Relaxed crystal structures

CsPmTe2 (R-3m), relaxed in r2SCAN+rVV10:
{"group": "R-3m", "cell": {"a": 4.601, "c": 26.662}, "sites": [["Cs", "3a", 0, 0, 0], ["Pm", "3b", 0, 0, 0.5], ["Te", "6c", 0, 0, 0.232]]}

CsBOTe (R-3c), relaxed in r2SCAN+rVV10:
{"group": "R-3c", "cell": {"a": 16.799, "c": 10.25}, "sites": [["Cs", "18e", 0.565, 0, 0.25], ["B", "18e", 0.9171, 0, 0.25], ["Te", "18e", 0.7887, 0, 0.25], ["O", "18e", 0.0818, 0, 0.25]]}

CsAlOTe (Cmcm), relaxed in r2SCAN+rVV10:
{"group": "Cmcm", "cell": {"a": 4.264, "b": 18.72, "c": 6.075}, "sites": [["Cs", "4c", 0, 0.8416, 0.25], ["Al", "4c", 0, 0.0431, 0.25], ["Te", "4c", 0, 0.6325, 0.25], ["O", "4a", 0, 0, 0]]}

Cs3NaMg4Te4Cl4 (P-43m), relaxed in r2SCAN+rVV10:
{"group": "P-43m", "cell": {"a": 8.319}, "sites": [["Cs", "3c", 0, 0.5, 0.5], ["Na", "1b", 0.5, 0.5, 0.5], ["Mg", "4e", 0.1441, 0.1441, 0.1441], ["Te", "4e", 0.8114, 0.8114, 0.8114], ["Cl", "4e", 0.3101, 0.3101, 0.3101]]}

K3LiMg4Te4Cl4 (P-43m), relaxed in r2SCAN+rVV10:
{"group": "P-43m", "cell": {"a": 7.887}, "sites": [["K", "3c", 0, 0.5, 0.5], ["Li", "1b", 0.5, 0.5, 0.5], ["Mg", "4e", 0.1501, 0.1501, 0.1501], ["Te", "4e", 0.8015, 0.8015, 0.8015], ["Cl", "4e", 0.324, 0.324, 0.324]]}

Rb3LiMg4Te4Br4 (P-43m), relaxed in r2SCAN+rVV10:
{"group": "P-43m", "cell": {"a": 8.267}, "sites": [["Rb", "3c", 0, 0.5, 0.5], ["Li", "1b", 0.5, 0.5, 0.5], ["Mg", "4e", 0.1427, 0.1427, 0.1427], ["Te", "4e", 0.8096, 0.8096, 0.8096], ["Br", "4e", 0.3213, 0.3213, 0.3213]]}

Cs2LiAlTe2Br2 (P2/c), relaxed in r2SCAN+rVV10:
{"group": "P2/c", "cell": {"a": 7.935, "b": 12.839, "c": 6.386, "beta": 113.77}, "sites": [["Cs", "2e", 0, 0.372, 0.25], ["Cs", "2f", 0.5, 0.8482, 0.25], ["Al", "2e", 0, -0.0027, 0.25], ["Li", "2f", 0.5, 0.4917, 0.25], ["Te", "4g", 0.1981, 0.1158, 0.1039], ["Br", "4g", 0.6983, 0.6025, 0.116]]}

KMgTeCl (P21/c), relaxed in r2SCAN+rVV10:
{"group": "P2_1/c", "cell": {"a": 7.261, "b": 8.565, "c": 7.694, "beta": 94.46}, "sites": [["K", "4e", 0.3803, 0.0463, 0.222], ["Mg", "4e", 0.072, 0.6883, 0.0639], ["Te", "4e", 0.1166, 0.4031, 0.2484], ["Cl", "4e", 0.381, 0.7364, 0.0024]]}

CsMgTeBr (P21/c), relaxed in r2SCAN:
{"group": "P2_1/c", "cell": {"a": 8.589, "b": 9.134, "c": 7.933, "beta": 94.32}, "sites": [["Cs", "4e", 0.3464, 0.0703, 0.1928], ["Mg", "4e", 0.0731, 0.6739, 0.0807], ["Te", "4e", 0.0752, 0.3932, 0.2385], ["Br", "4e", 0.3547, 0.7164, 0.0154]]}

K4Mg3BeTe4Cl4 (P1), relaxed in r2SCAN:
{"group": "P1", "cell": {"a": 7.313, "b": 8.268, "c": 8.162, "alpha": 90.43, "beta": 86.67, "gamma": 90}, "sites": [["K", "1a", 0.38, 0.046, 0.222], ["K", "1a", 0.5726, 0.553, 0.1867], ["K", "1a", 0.5614, 0.9699, 0.696], ["K", "1a", 0.3881, 0.469, 0.7277], ["Be", "1a", 0.0473, 0.6965, 0.037], ["Mg", "1a", 0.9119, 0.2005, 0.3626], ["Mg", "1a", 0.9113, 0.3212, 0.8756], ["Mg", "1a", 0.047, 0.8133, 0.5362], ["Te", "1a", 0.0954, 0.4106, 0.1492], ["Te", "1a", 0.8818, 0.8768, 0.2442], ["Te", "1a", 0.8658, 0.6469, 0.7902], ["Te", "1a", 0.0974, 0.1345, 0.6422], ["Cl", "1a", 0.3079, 0.772, -0.0296], ["Cl", "1a", 0.6071, 0.2734, 0.4439], ["Cl", "1a", 0.6071, 0.2388, 0.951], ["Cl", "1a", 0.3562, 0.7374, 0.4699]]}

K4Mg3AlTe4SCl3 (P1), relaxed in r2SCAN:
{"group": "P1", "cell": {"a": 7.613, "b": 8.177, "c": 8.323, "alpha": 90.53, "beta": 85.49, "gamma": 89.28}, "sites": [["K", "1a", 0.38, 0.046, 0.222], ["K", "1a", 0.5394, 0.555, 0.1801], ["K", "1a", 0.5255, 0.9702, 0.6975], ["K", "1a", 0.3839, 0.4749, 0.732], ["Al", "1a", 0.0502, 0.7026, 0.0412], ["Mg", "1a", 0.8941, 0.199, 0.3608], ["Mg", "1a", 0.8972, 0.3242, 0.8635], ["Mg", "1a", 0.0419, 0.824, 0.5525], ["Te", "1a", 0.0821, 0.3862, 0.1326], ["Te", "1a", 0.8557, 0.8629, 0.2735], ["Te", "1a", 0.8473, 0.6593, 0.7951], ["Te", "1a", 0.0902, 0.1543, 0.624], ["S", "1a", 0.3132, 0.7816, -0.0319], ["Cl", "1a", 0.6008, 0.2785, 0.4408], ["Cl", "1a", 0.6072, 0.2402, 0.944], ["Cl", "1a", 0.332, 0.7348, 0.4701]]}

K12Mg11AlTe12SCl11 (P1), relaxed in r2SCAN+rVV10:
{"group": "P1", "cell": {"a": 7.284, "b": 25.684, "c": 7.683, "alpha": 90.1, "beta": 94.44, "gamma": 90.05}, "sites": [["K", "1a", 0.38, 0.0153, 0.222], ["K", "1a", 0.3671, 0.3471, 0.2167], ["K", "1a", 0.379, 0.6826, 0.2176], ["K", "1a", 0.6018, 0.1846, 0.26], ["K", "1a", 0.6195, 0.5149, 0.276], ["K", "1a", 0.6206, 0.8493, 0.275], ["K", "1a", 0.6373, 0.3187, 0.7832], ["K", "1a", 0.619, 0.6517, 0.7757], ["K", "1a", 0.6218, 0.9841, 0.7755], ["K", "1a", 0.3853, 0.1488, 0.7239], ["K", "1a", 0.387, 0.4859, 0.7141], ["K", "1a", 0.3789, 0.8179, 0.7179], ["Al", "1a", 0.0651, 0.2273, 0.0766], ["Mg", "1a", 0.071, 0.5628, 0.0599], ["Mg", "1a", 0.0723, 0.8965, 0.0605], ["Mg", "1a", 0.9235, 0.0639, 0.436], ["Mg", "1a", 0.9239, 0.3909, 0.4146], ["Mg", "1a", 0.9269, 0.7297, 0.4329], ["Mg", "1a", 0.9289, 0.1029, 0.9401], ["Mg", "1a", 0.9257, 0.4397, 0.9331], ["Mg", "1a", 0.9282, 0.7708, 0.934], ["Mg", "1a", 0.1617, 0.2688, 0.7099], ["Mg", "1a", 0.071, 0.6044, 0.559], ["Mg", "1a", 0.0728, 0.9374, 0.5607], ["Te", "1a", 0.1167, 0.1361, 0.2509], ["Te", "1a", 0.1122, 0.4682, 0.2472], ["Te", "1a", 0.115, 0.8022, 0.247], ["Te", "1a", 0.8752, 0.2954, 0.2348], ["Te", "1a", 0.883, 0.6352, 0.2467], ["Te", "1a", 0.8867, 0.9692, 0.2487], ["Te", "1a", 0.8762, 0.1996, 0.7725], ["Te", "1a", 0.8796, 0.5343, 0.747], ["Te", "1a", 0.8837, 0.8663, 0.7482], ["Te", "1a", 0.1157, 0.033, 0.7453], ["Te", "1a", 0.117, 0.3737, 0.7318], ["Te", "1a", 0.1169, 0.7, 0.7448], ["S", "1a", 0.3385, 0.2459, 0.9857], ["Cl", "1a", 0.3795, 0.5793, 0.9993], ["Cl", "1a", 0.3808, 0.913, 0.9997], ["Cl", "1a", 0.6171, 0.0807, 0.4947], ["Cl", "1a", 0.6199, 0.4091, 0.4856], ["Cl", "1a", 0.6188, 0.7464, 0.4941], ["Cl", "1a", 0.621, 0.0855, 0.9998], ["Cl", "1a", 0.6181, 0.4224, 0.9939], ["Cl", "1a", 0.6189, 0.7556, 0.9943], ["Cl", "1a", 0.382, 0.2541, 0.5064], ["Cl", "1a", 0.3797, 0.5892, 0.4971], ["Cl", "1a", 0.3817, 0.9218, 0.5001]]}

K16Mg15AlTe16SCl15 (P1), no spin, relaxed in r2SCAN+rVV10:
{"group": "P1", "cell": {"a": 13.3, "b": 17.084, "c": 15.41, "alpha": 90.09, "beta": 57.41, "gamma": 50.12}, "sites": [["K", "1a", 0.38, 0.333, 0.421], ["K", "1a", 0.3768, 0.8391, 0.4225], ["K", "1a", 0.3726, 0.3404, 0.9265], ["K", "1a", 0.3711, 0.8412, 0.9235], ["K", "1a", 0.6135, 0.4694, 0.3294], ["K", "1a", 0.6057, 0.9764, 0.329], ["K", "1a", 0.6091, 0.4716, 0.8305], ["K", "1a", 0.6197, 0.9667, 0.8298], ["K", "1a", 0.608, 0.1743, 0.0871], ["K", "1a", 0.618, 0.6703, 0.0795], ["K", "1a", 0.6156, 0.1723, 0.5812], ["K", "1a", 0.6133, 0.6769, 0.5778], ["K", "1a", 0.3825, 0.0401, 0.1711], ["K", "1a", 0.378, 0.5426, 0.173], ["K", "1a", 0.3807, 0.0406, 0.6742], ["K", "1a", 0.3719, 0.5444, 0.6749], ["Al", "1a", 0.0836, 0.3041, 0.4887], ["Mg", "1a", 0.0688, 0.8144, 0.4972], ["Mg", "1a", 0.0685, 0.3142, 1.0001], ["Mg", "1a", 0.0658, 0.8151, 0.9967], ["Mg", "1a", 0.9245, 0.1353, 0.2556], ["Mg", "1a", 0.9198, 0.6397, 0.2563], ["Mg", "1a", 0.9192, 0.1406, 0.7598], ["Mg", "1a", 0.9297, 0.6304, 0.7499], ["Mg", "1a", 0.9244, 0.1967, 0.0074], ["Mg", "1a", 0.9243, 0.6971, 0.0035], ["Mg", "1a", 0.9206, 0.1973, 0.508], ["Mg", "1a", 0.9254, 0.6985, 0.5049], ["Mg", "1a", 0.0806, 0.3701, 0.2516], ["Mg", "1a", 0.069, 0.8751, 0.2465], ["Mg", "1a", 0.0719, 0.3704, 0.7465], ["Mg", "1a", 0.0683, 0.8762, 0.7466], ["Te", "1a", 0.1134, 0.1483, 0.0682], ["Te", "1a", 0.1114, 0.6497, 0.0652], ["Te", "1a", 0.1069, 0.1554, 0.5691], ["Te", "1a", 0.1146, 0.6477, 0.5662], ["Te", "1a", 0.8812, 0.0147, 0.1852], ["Te", "1a", 0.8814, 0.5112, 0.1931], ["Te", "1a", 0.8828, 0.0163, 0.6838], ["Te", "1a", 0.8902, 0.5018, 0.6768], ["Te", "1a", 0.8749, 0.3689, 0.4499], ["Te", "1a", 0.8799, 0.8638, 0.4367], ["Te", "1a", 0.8806, 0.3617, 0.9378], ["Te", "1a", 0.8802, 0.8619, 0.9334], ["Te", "1a", 0.1117, 0.5016, 0.315], ["Te", "1a", 0.1134, 0.9964, 0.3169], ["Te", "1a", 0.1118, 0.4948, 0.8157], ["Te", "1a", 0.1132, 0.9971, 0.8157], ["S", "1a", 0.3581, 0.193, 0.3176], ["Cl", "1a", 0.3776, 0.6842, 0.3122], ["Cl", "1a", 0.3775, 0.1837, 0.8141], ["Cl", "1a", 0.3746, 0.6865, 0.8115], ["Cl", "1a", 0.6178, 0.3154, 0.4411], ["Cl", "1a", 0.6105, 0.8201, 0.441], ["Cl", "1a", 0.6109, 0.3177, 0.9433], ["Cl", "1a", 0.6204, 0.807, 0.935], ["Cl", "1a", 0.6152, 0.3275, 0.1915], ["Cl", "1a", 0.6179, 0.8233, 0.1884], ["Cl", "1a", 0.6114, 0.3285, 0.6926], ["Cl", "1a", 0.6185, 0.8248, 0.6907], ["Cl", "1a", 0.3796, 0.195, 0.0585], ["Cl", "1a", 0.3785, 0.6962, 0.0612], ["Cl", "1a", 0.3809, 0.1925, 0.5643], ["Cl", "1a", 0.3772, 0.6961, 0.5617]]}

K16Mg15AlTe16SCl15 (P1), relaxed in r2SCAN+rVV10:
{"group": "P1", "cell": {"a": 10.199, "b": 17.074, "c": 15.402, "alpha": 90.08, "beta": 45.32, "gamma": 90.07}, "sites": [["K", "1a", 0.38, 0.023, 0.421], ["K", "1a", 0.3808, 0.5186, 0.4184], ["K", "1a", 0.3767, 0.022, 0.9221], ["K", "1a", 0.371, 0.5221, 0.924], ["K", "1a", 0.6061, 0.2742, 0.3269], ["K", "1a", 0.6162, 0.7721, 0.3277], ["K", "1a", 0.6141, 0.2717, 0.8284], ["K", "1a", 0.6182, 0.7719, 0.8284], ["K", "1a", 0.6123, 0.473, 0.0848], ["K", "1a", 0.6173, 0.9756, 0.0778], ["K", "1a", 0.6159, 0.4783, 0.5778], ["K", "1a", 0.6157, 0.9763, 0.5783], ["K", "1a", 0.3822, 0.228, 0.1714], ["K", "1a", 0.3813, 0.7252, 0.1683], ["K", "1a", 0.3777, 0.2261, 0.674], ["K", "1a", 0.3786, 0.726, 0.671], ["Al", "1a", 0.0864, 0.3418, 0.4865], ["Mg", "1a", 0.0693, 0.8441, 0.4949], ["Mg", "1a", 0.0688, 0.3438, 0.9977], ["Mg", "1a", 0.069, 0.8434, 0.9947], ["Mg", "1a", 0.9247, 0.0939, 0.2536], ["Mg", "1a", 0.923, 0.5939, 0.2545], ["Mg", "1a", 0.9218, 0.0954, 0.7571], ["Mg", "1a", 0.9307, 0.5911, 0.7486], ["Mg", "1a", 0.927, 0.1543, 0.0046], ["Mg", "1a", 0.9252, 0.6545, 0.0024], ["Mg", "1a", 0.9243, 0.1531, 0.5053], ["Mg", "1a", 0.9245, 0.6565, 0.5038], ["Mg", "1a", 0.0832, 0.4058, 0.2482], ["Mg", "1a", 0.0689, 0.905, 0.2453], ["Mg", "1a", 0.0742, 0.4023, 0.7446], ["Mg", "1a", 0.0699, 0.9051, 0.744], ["Te", "1a", 0.1156, 0.2005, 0.0654], ["Te", "1a", 0.1131, 0.7007, 0.0641], ["Te", "1a", 0.1106, 0.2042, 0.5665], ["Te", "1a", 0.1141, 0.7009, 0.5647], ["Te", "1a", 0.8852, 0.4476, 0.1896], ["Te", "1a", 0.8808, 0.9507, 0.1839], ["Te", "1a", 0.8928, 0.4427, 0.6744], ["Te", "1a", 0.8835, 0.9528, 0.6821], ["Te", "1a", 0.879, 0.3017, 0.447], ["Te", "1a", 0.8786, 0.7991, 0.4353], ["Te", "1a", 0.8828, 0.2968, 0.9343], ["Te", "1a", 0.8813, 0.7977, 0.9324], ["Te", "1a", 0.1137, 0.0485, 0.3148], ["Te", "1a", 0.1142, 0.5522, 0.314], ["Te", "1a", 0.1148, 0.0482, 0.8138], ["Te", "1a", 0.1135, 0.5468, 0.8139], ["S", "1a", 0.3611, 0.3678, 0.3154], ["Cl", "1a", 0.3783, 0.8682, 0.31], ["Cl", "1a", 0.3771, 0.3688, 0.8112], ["Cl", "1a", 0.3787, 0.868, 0.8102], ["Cl", "1a", 0.618, 0.1214, 0.4389], ["Cl", "1a", 0.6136, 0.6189, 0.4394], ["Cl", "1a", 0.6133, 0.118, 0.941], ["Cl", "1a", 0.6215, 0.6131, 0.9338], ["Cl", "1a", 0.6184, 0.1282, 0.1882], ["Cl", "1a", 0.6179, 0.6302, 0.188], ["Cl", "1a", 0.6156, 0.1293, 0.6903], ["Cl", "1a", 0.617, 0.6301, 0.6899], ["Cl", "1a", 0.3835, 0.381, 0.0552], ["Cl", "1a", 0.378, 0.8804, 0.0603], ["Cl", "1a", 0.3831, 0.3782, 0.5621], ["Cl", "1a", 0.379, 0.8806, 0.5594]]}
